Ba8Cu3Pd3Zn2 (P1)

Ba8Cu3Pd3Zn2 was built from Ba4Au3Zn (Pmm2; itself a constructed crystal) by replacing 50% of the Au by Cu in an ordered pattern, then rearranging the Cu and Au atoms into a pattern of space group P1, then replacing Au by Pd.

Structure relaxed by r2SCAN in our DFT code. Relaxed separately: the hybrid HSE06 (our DFT code), PBEsol (our DFT code) and the machine-learned potential SevenNet-l3i5.

Computing times, on virtual CPUs of a shared AMD EPYC server
Method | k-points | One run
r2SCAN (our DFT code) | 5×5×3 | 3.7 min on 2 CPUs
r2SCAN (GPAW) | 5×5×3 | not given
PBEsol (our DFT code) | 5×5×3 | 2.4 min on 2 CPUs
HSEsol (our DFT code) | 5×5×3 | 3.1 min on 12 CPUs
HSE06 (our DFT code) | 5×5×3 | 2.1 min on 12 CPUs
SevenNet-l3i5 | n/a | under 1 s on 1 CPU
One run is the wall time to compute the 16-atom cell from scratch, at fixed geometry with those k-points, plus any analysis of its bands, orbitals and charges, which differs between methods.

HSE06 tends to make a metal's bands too wide and its moments too large, so a GGA is often nearer to measurement. The density of states is a broadened average over interpolated bands, and can be 20% or more from the value at the Fermi level itself.

The crystal is triclinic, P1 (No. 1), with a = 6.484 Å, b = 6.492 Å, c = 13.333 Å, α = 104.0°, β = 104.0°, γ = 90.3°. Its sites are Zn (0.440, 0.965, 0.9078), (0.952, 0.459, 0.9080); Ba (0.986, 0.008, 0.0026), (0.496, 0.509, 0.9965), (0.098, 0.617, 0.7144), (0.604, 0.108, 0.7109), (0.995, 0.006, 0.4888), (0.485, 0.496, 0.4932), (0.113, 0.627, 0.2295), (0.599, 0.120, 0.2297); Cu (0.655, 0.659, 0.3143), (0.941, 0.467, 0.4080), (0.150, 0.165, 0.8112); Pd (0.132, 0.169, 0.3006), (0.465, 0.957, 0.4227), (0.646, 0.662, 0.8102).

Property | r2SCAN | HSE06 | PBEsol | SevenNet-l3i5
Formation energy (eV/atom) | −0.270 | −0.313 | −0.234 | −0.329
Volume per atom (Å³) | 32.95 | 34.41 | 30.82 | 32.98
Density of states within 0.4 eV of E_F (states/eV per atom) | 0.67 | 0.58 | 0.71 | n/a

It has no band gap in r2SCAN. It has none in HSEsol or HSE06 either.